Relaxed structures: LaY4Se5

One point defect at a time was put into LaY4Se5: Se vacancy (site 2 of 3); Se vacancy (site 3 of 3); N interstitial. The perfect cell has 30 atoms. Its lattice was held, and the atoms relaxed.

A neutral Se vacancy (site 2 of 3) in LaY4Se5 (R-3m), 30-atom cell, relaxed in r2SCAN:
29
Lattice="0 7.1016 0 -6.1501 3.5508 0 -2.05 1.1836 17.0021" pbc="T T T"
La -2.046 3.548 0.034
La -6.153 3.554 0.03
La -4.104 7.102 0.03
Se -4.108 4.739 1.954
Se -6.142 8.293 1.957
Se -2.053 8.274 1.957
Y -4.094 2.37 3.581
Y -6.156 5.921 3.577
Y -2.05 5.911 3.581
Se -6.151 3.553 5.206
Se -4.102 7.101 5.206
Y -2.053 1.234 6.8
Y -4.05 4.706 6.795
Y -6.195 8.263 6.8
Se -6.113 5.897 8.461
Se -2.048 5.959 8.461
Se -4.135 9.447 8.461
Y -6.147 3.549 10.118
Y -2.054 3.553 10.059
Y -4.097 7.1 10.118
Se -2.05 1.202 11.786
Se -4.085 4.726 11.794
Se -6.166 8.276 11.786
Y -6.146 5.916 13.492
Y -2.045 5.931 13.494
Y -4.109 9.458 13.494
Se -6.147 3.553 15.106
Se -2.052 3.552 15.092
Se -4.101 7.098 15.106

A neutral Se vacancy (site 2 of 3) in LaY4Se5 (R-3m), 30-atom cell, relaxed in PBEsol:
29
Lattice="0 7.0131 0 -6.0735 3.5065 0 -2.0245 1.1688 16.7795" pbc="T T T"
La -0.003 0.002 0.025
La -2.021 3.505 0.036
La -4.052 7.015 0.025
Se -4.054 4.678 1.915
Se -6.069 8.187 1.918
Se -2.027 8.176 1.918
Y -6.064 5.839 3.516
Y -2.024 5.856 3.516
Y -4.059 9.345 3.516
Se -6.074 3.507 5.132
Se -4.05 7.013 5.132
Y -2.026 1.176 6.727
Y -4.039 4.67 6.724
Y -6.081 8.18 6.727
Se -2.023 5.866 8.35
Se -4.067 9.339 8.35
Se -6.054 5.833 8.35
Y -2.027 3.508 9.949
Y -4.046 7.012 9.99
Y -6.071 10.517 9.99
Se -2.024 1.184 11.635
Se -4.036 4.668 11.643
Se -6.086 8.174 11.635
Y -6.07 5.842 13.311
Y -2.018 5.859 13.312
Y -4.058 9.338 13.312
Se -6.069 3.509 14.919
Se -2.029 3.509 14.906
Se -4.049 7.008 14.919

A neutral Se vacancy (site 3 of 3) in LaY4Se5 (R-3m), 30-atom cell, relaxed in r2SCAN:
29
Lattice="0 7.1016 0 -6.1501 3.5508 0 -2.05 1.1836 17.0021" pbc="T T T"
Se -4.091 4.729 1.88
Se -6.15 8.294 1.879
Se -2.058 8.281 1.879
Y -6.15 5.918 3.495
Y -2.049 5.918 3.495
Y -4.1 9.468 3.495
Se -2.046 3.548 5.191
Se -6.151 3.555 5.181
Se -4.104 7.1 5.181
Y -4.103 4.736 6.86
Y -6.141 8.299 6.861
Y -2.058 8.27 6.861
Se -4.092 2.372 8.521
Se -6.159 5.923 8.512
Se -2.05 5.908 8.521
Y -2.049 3.55 10.19
Y -4.101 7.103 10.168
Y -6.152 10.652 10.168
Se -4.118 4.745 11.839
Se -6.133 8.296 11.84
Se -2.051 8.266 11.84
Y -4.087 2.374 13.526
Y -6.164 5.926 13.528
Y -2.049 5.903 13.526
Se -4.099 7.103 15.08
Se -6.15 10.651 15.08
La -4.1 4.734 16.943
La -6.148 8.285 16.946
La -2.049 8.284 16.946

A neutral Se vacancy (site 3 of 3) in LaY4Se5 (R-3m), 30-atom cell, relaxed in PBEsol:
29
Lattice="0 7.0131 0 -6.0735 3.5065 0 -2.0245 1.1688 16.7795" pbc="T T T"
Se -4.04 4.67 1.843
Se -6.074 8.189 1.842
Se -2.031 8.179 1.842
Y -6.073 5.844 3.447
Y -2.023 5.845 3.45
Y -4.049 9.349 3.45
Se -6.074 3.511 5.11
Se -2.02 3.504 5.121
Se -4.053 7.011 5.11
Y -4.053 4.678 6.765
Y -6.064 8.196 6.765
Y -2.032 8.167 6.765
Se -4.04 2.343 8.408
Se -2.025 5.834 8.408
Se -6.084 5.85 8.399
Y -4.05 7.015 10.037
Y -6.076 10.52 10.037
Y -2.024 3.506 10.062
Se -4.062 4.683 11.688
Se -6.062 8.189 11.69
Se -2.025 8.168 11.69
Y -6.069 5.842 13.337
Y -2.025 5.85 13.335
Y -4.054 9.348 13.335
Se -4.048 7.015 14.9
Se -6.074 10.518 14.9
La -4.056 4.679 16.738
La -6.065 8.186 16.742
La -2.023 8.172 16.742

A neutral N interstitial in LaY4Se5 (R-3m), 30-atom cell, relaxed in r2SCAN:
31
Lattice="0 7.1016 0 -6.1501 3.5508 0 -2.05 1.1836 17.0021" pbc="T T T"
La -5.967 3.445 0.031
La -2.235 3.445 0.032
La -4.101 7.315 0.032
N -4.103 2.369 0.823
Se -1.782 1.029 2.021
Se -0.271 4.577 2.022
Se -4.099 5.048 2.022
Y -4.102 2.368 3.066
Y -6.15 5.916 3.749
Y -2.048 5.919 3.749
Se -6.04 3.487 5.22
Se -2.157 3.49 5.223
Se -4.101 7.225 5.223
Y -2.02 1.166 6.897
Y -4.1 4.77 6.9
Y -6.181 8.268 6.9
Se -4.097 2.365 8.495
Se -6.151 5.919 8.52
Se -2.052 5.918 8.52
Y -6.146 3.548 10.121
Y -2.052 3.551 10.119
Y -4.101 7.103 10.119
Se -2.029 1.172 11.772
Se -4.119 4.725 11.773
Se -6.151 8.307 11.773
Y -4.034 2.329 13.426
Y -2.114 5.881 13.422
Y -6.15 5.992 13.422
Se -6.15 3.55 14.821
Se -2.05 3.552 15.137
Se -4.101 7.101 15.137

A neutral N interstitial in LaY4Se5 (R-3m), 30-atom cell, relaxed in PBEsol:
31
Lattice="0 7.0131 0 -6.0735 3.5065 0 -2.0245 1.1688 16.7795" pbc="T T T"
La -5.904 3.409 0.029
La -2.196 3.409 0.03
La -4.05 7.21 0.03
N -4.052 2.339 0.822
Se -1.769 1.021 1.974
Se -0.258 4.526 1.976
Se -4.048 4.974 1.976
Y -4.051 2.339 3.056
Y -6.073 5.842 3.688
Y -2.023 5.845 3.688
Se -5.958 3.44 5.146
Se -2.136 3.443 5.151
Se -4.05 7.142 5.151
Y -1.984 1.145 6.802
Y -4.05 4.72 6.806
Y -6.113 8.161 6.806
Se -4.043 2.335 8.372
Se -6.075 5.848 8.414
Se -2.028 5.843 8.414
Y -6.065 3.502 9.988
Y -2.031 3.504 9.995
Y -4.05 7.02 9.995
Se -1.999 1.154 11.621
Se -4.072 4.665 11.623
Se -6.076 8.207 11.623
Y -2.086 5.809 13.25
Y -6.074 5.915 13.25
Y -3.986 2.301 13.252
Se -6.072 3.506 14.65
Se -2.025 3.508 14.949
Se -4.05 7.013 14.949
